Relaxed structures: Fm-3m PbF2(111) on P21/m ZrSe3(001)

5 cells of PbF2(111) on 4 of ZrSe3(001), with [1-21] along [010]; the film is strained by +4.2% and +4.0% in the plane and −4.2% along its normal. The learned potential PET-MAD placed the film on the substrate, for up to three pairs of terminations. DFT then relaxed up to 6 Å on each side of the interface, with the rest of the substrate held and the rest of the film rigid, and the same atoms of each slab alone.

The interface (60 F, 30 Pb, 72 Se and 24 Zr atoms), relaxed in r2SCAN+rVV10:
186
Lattice="-7.522 0 0 -3.761 -10.8353 0 0 0 60.48" pbc="T T F"
Se -6.58 -5.603 7.629
Se -2.819 -5.603 7.629
Se -6.58 -0.185 7.629
Se -2.819 -0.185 7.629
Se -10.35 -8.68 7.654
Se -6.589 -8.68 7.654
Se -6.589 -3.263 7.654
Se -2.828 -3.263 7.654
Zr -8.465 -9.857 9.274
Zr -4.704 -9.857 9.274
Zr -8.465 -4.44 9.274
Zr -4.704 -4.44 9.274
Se -8.462 -7.146 10.261
Se -4.701 -7.146 10.261
Se -4.701 -1.728 10.261
Se -0.94 -1.728 10.261
Se -10.344 -9.858 11.256
Se -6.583 -9.858 11.256
Se -6.583 -4.44 11.256
Se -2.822 -4.44 11.256
Zr -6.582 -7.147 12.243
Zr -2.821 -7.147 12.243
Zr -6.582 -1.729 12.243
Zr -2.821 -1.729 12.243
Se -8.462 -8.345 13.847
Se -4.701 -8.345 13.847
Se -8.462 -2.928 13.847
Se -4.701 -2.928 13.847
Se -8.462 -5.992 13.904
Se -4.701 -5.992 13.904
Se -4.701 -0.574 13.904
Se -0.94 -0.574 13.904
Se -10.343 -9.779 17.084
Se -6.582 -9.779 17.084
Se -6.582 -7.425 17.141
Se -2.821 -7.425 17.141
Se -6.582 -4.362 17.084
Se -2.821 -4.362 17.084
Se -6.582 -2.008 17.141
Se -2.821 -2.008 17.141
Zr -8.462 -8.624 18.745
Zr -4.701 -8.624 18.745
Zr -8.462 -3.206 18.745
Zr -4.701 -3.206 18.745
Se -8.462 -5.911 19.718
Se -4.701 -5.911 19.718
Se -4.701 -0.493 19.718
Se -0.94 -0.493 19.718
Se -10.343 -8.626 20.734
Se -6.582 -8.626 20.734
Se -6.582 -3.208 20.734
Se -2.821 -3.208 20.734
Zr -6.582 -5.913 21.707
Zr -2.821 -5.913 21.707
Zr -6.582 -0.495 21.707
Zr -2.821 -0.495 21.707
Se -8.462 -7.112 23.311
Se -4.701 -7.112 23.311
Se -4.701 -1.694 23.311
Se -0.94 -1.694 23.311
Se -8.462 -10.175 23.368
Se -4.701 -10.175 23.368
Se -8.462 -4.758 23.368
Se -4.701 -4.758 23.368
Se -10.343 -8.545 26.548
Se -6.582 -8.545 26.548
Se -6.582 -3.128 26.548
Se -2.821 -3.128 26.548
Se -6.582 -6.191 26.605
Se -2.821 -6.191 26.605
Se -6.582 -0.774 26.605
Se -2.821 -0.774 26.605
Zr -8.462 -7.39 28.21
Zr -4.701 -7.39 28.21
Zr -4.701 -1.972 28.21
Zr -0.94 -1.972 28.21
Se -8.459 -10.096 29.179
Se -4.696 -10.097 29.18
Se -8.456 -4.675 29.18
Se -4.695 -4.683 29.179
Se -6.578 -7.391 30.199
Se -2.822 -7.389 30.199
Se -6.583 -1.973 30.2
Se -2.816 -1.972 30.2
Zr -10.334 -10.097 31.167
Zr -6.578 -10.098 31.167
Zr -6.573 -4.685 31.167
Zr -2.813 -4.674 31.168
Se -8.466 -5.882 32.749
Se -8.451 -8.925 32.816
Se -4.7 -8.92 32.783
Se -4.681 -5.829 32.849
Se -4.7 -3.482 32.757
Se -4.696 -0.443 32.801
Se -0.939 -0.434 32.796
Se -8.437 -3.536 32.852
F -6.95 -10.188 35.634
F -3.205 -8.015 35.649
F -6.965 -1.534 35.621
F -6.961 -5.848 35.651
F -3.201 -3.705 35.673
Pb -9.558 -10.194 36.101
Pb -5.804 -8.011 36.092
Pb -2.066 -5.869 36.103
Pb -5.819 -3.68 36.102
Pb -2.036 -1.527 36.088
F -4.44 -10.198 36.896
F -8.208 -8.031 36.9
F -4.448 -5.874 36.907
F -8.202 -3.668 36.907
F -4.459 -1.514 36.9
F -9.514 -10.189 38.469
F -5.754 -8.03 38.462
F -9.518 -5.859 38.479
F -5.754 -3.689 38.474
F -1.996 -1.522 38.457
Pb -4.501 -10.192 39.294
Pb -8.258 -8.023 39.3
Pb -4.497 -5.856 39.302
Pb -8.259 -3.691 39.302
Pb -4.499 -1.526 39.301
F -7.01 -10.194 40.072
F -3.249 -8.027 40.072
F -7.01 -5.86 40.072
F -3.249 -3.693 40.072
F -7.01 -1.526 40.072
F -4.502 -10.191 41.808
F -8.263 -8.024 41.808
F -4.502 -5.857 41.808
F -8.263 -3.69 41.808
F -4.502 -1.523 41.808
Pb -7.007 -10.193 42.571
Pb -3.246 -8.026 42.571
Pb -7.007 -5.859 42.571
Pb -3.246 -3.692 42.571
Pb -7.007 -1.525 42.571
F -9.517 -10.194 43.333
F -5.756 -8.027 43.333
F -9.517 -5.86 43.333
F -5.756 -3.693 43.333
F -1.995 -1.526 43.333
F -7.009 -10.191 45.069
F -3.248 -8.024 45.069
F -7.009 -5.857 45.069
F -3.248 -3.69 45.069
F -7.009 -1.523 45.069
Pb -9.514 -10.193 45.833
Pb -5.753 -8.026 45.833
Pb -9.514 -5.859 45.833
Pb -5.753 -3.692 45.833
Pb -1.992 -1.525 45.833
F -4.503 -10.194 46.595
F -8.264 -8.027 46.595
F -4.503 -5.86 46.595
F -8.264 -3.693 46.595
F -4.503 -1.526 46.595
F -9.517 -10.191 48.331
F -5.755 -8.024 48.331
F -9.517 -5.857 48.331
F -5.755 -3.69 48.331
F -1.994 -1.523 48.331
Pb -4.507 -10.19 49.119
Pb -8.268 -8.023 49.119
Pb -4.507 -5.856 49.119
Pb -8.268 -3.689 49.119
Pb -4.507 -1.522 49.119
F -7.009 -10.19 49.987
F -3.248 -8.023 49.987
F -7.009 -5.856 49.987
F -3.248 -3.689 49.987
F -7.009 -1.522 49.987
F -4.491 -10.183 51.514
F -8.252 -8.015 51.514
F -4.491 -5.848 51.514
F -8.252 -3.681 51.514
F -4.491 -1.514 51.514
Pb -7.024 -10.195 52.352
Pb -3.263 -8.027 52.352
Pb -7.024 -5.861 52.352
Pb -3.263 -3.693 52.352
Pb -7.024 -1.526 52.352
F -9.508 -10.181 52.792
F -5.747 -8.014 52.792
F -9.508 -5.847 52.792
F -5.747 -3.68 52.792
F -1.986 -1.513 52.792

The strained slab of Fm-3m PbF2(111) alone (60 F and 30 Pb atoms), relaxed in r2SCAN+rVV10:
90
Lattice="-7.522 0 0 -3.761 -10.8353 0 0 0 30.24" pbc="T T F"
F -6.98 -10.182 6.617
F -3.211 -8.015 6.613
F -6.977 -5.847 6.617
F -3.215 -3.677 6.598
F -6.973 -1.516 6.614
Pb -9.529 -10.206 7.023
Pb -5.764 -8.037 7.011
Pb -9.527 -5.865 7.026
Pb -5.76 -3.701 7.025
Pb -1.999 -1.532 7.018
F -4.459 -10.176 7.826
F -8.218 -8.009 7.822
F -4.465 -5.837 7.834
F -8.226 -3.671 7.839
F -4.46 -1.512 7.833
F -9.507 -10.193 9.37
F -5.75 -8.032 9.362
F -9.504 -5.871 9.373
F -5.739 -3.699 9.37
F -1.978 -1.524 9.366
Pb -4.485 -10.191 10.216
Pb -8.247 -8.028 10.215
Pb -4.486 -5.862 10.223
Pb -8.248 -3.692 10.225
Pb -4.487 -1.523 10.222
F -6.995 -10.196 10.992
F -3.234 -8.029 10.992
F -6.995 -5.862 10.992
F -3.234 -3.695 10.992
F -6.995 -1.528 10.992
F -4.487 -10.194 12.729
F -8.248 -8.027 12.729
F -4.487 -5.859 12.729
F -8.248 -3.692 12.729
F -4.487 -1.525 12.729
Pb -6.992 -10.195 13.492
Pb -3.231 -8.028 13.492
Pb -6.992 -5.861 13.492
Pb -3.231 -3.694 13.492
Pb -6.992 -1.527 13.492
F -9.503 -10.196 14.254
F -5.742 -8.029 14.254
F -9.503 -5.862 14.254
F -5.742 -3.695 14.254
F -1.981 -1.528 14.254
F -6.995 -10.194 15.99
F -3.234 -8.027 15.99
F -6.995 -5.859 15.99
F -3.234 -3.692 15.99
F -6.995 -1.525 15.99
Pb -9.499 -10.195 16.754
Pb -5.738 -8.028 16.754
Pb -9.499 -5.861 16.754
Pb -5.738 -3.694 16.754
Pb -1.977 -1.527 16.754
F -4.488 -10.196 17.516
F -8.249 -8.029 17.516
F -4.488 -5.862 17.516
F -8.249 -3.695 17.516
F -4.488 -1.528 17.516
F -9.502 -10.194 19.252
F -5.741 -8.027 19.252
F -9.502 -5.859 19.252
F -5.741 -3.692 19.252
F -1.98 -1.525 19.252
Pb -4.492 -10.192 20.04
Pb -8.253 -8.025 20.04
Pb -4.492 -5.858 20.04
Pb -8.253 -3.691 20.04
Pb -4.492 -1.524 20.04
F -6.994 -10.192 20.908
F -3.233 -8.025 20.908
F -6.994 -5.858 20.908
F -3.233 -3.691 20.908
F -6.994 -1.524 20.908
F -4.477 -10.185 22.435
F -8.238 -8.018 22.435
F -4.477 -5.851 22.435
F -8.238 -3.684 22.435
F -4.477 -1.517 22.435
Pb -7.009 -10.197 23.273
Pb -3.248 -8.03 23.273
Pb -7.009 -5.863 23.273
Pb -3.248 -3.696 23.273
Pb -7.009 -1.528 23.273
F -9.493 -10.183 23.713
F -5.732 -8.016 23.713
F -9.493 -5.849 23.713
F -5.732 -3.682 23.713
F -1.971 -1.515 23.713
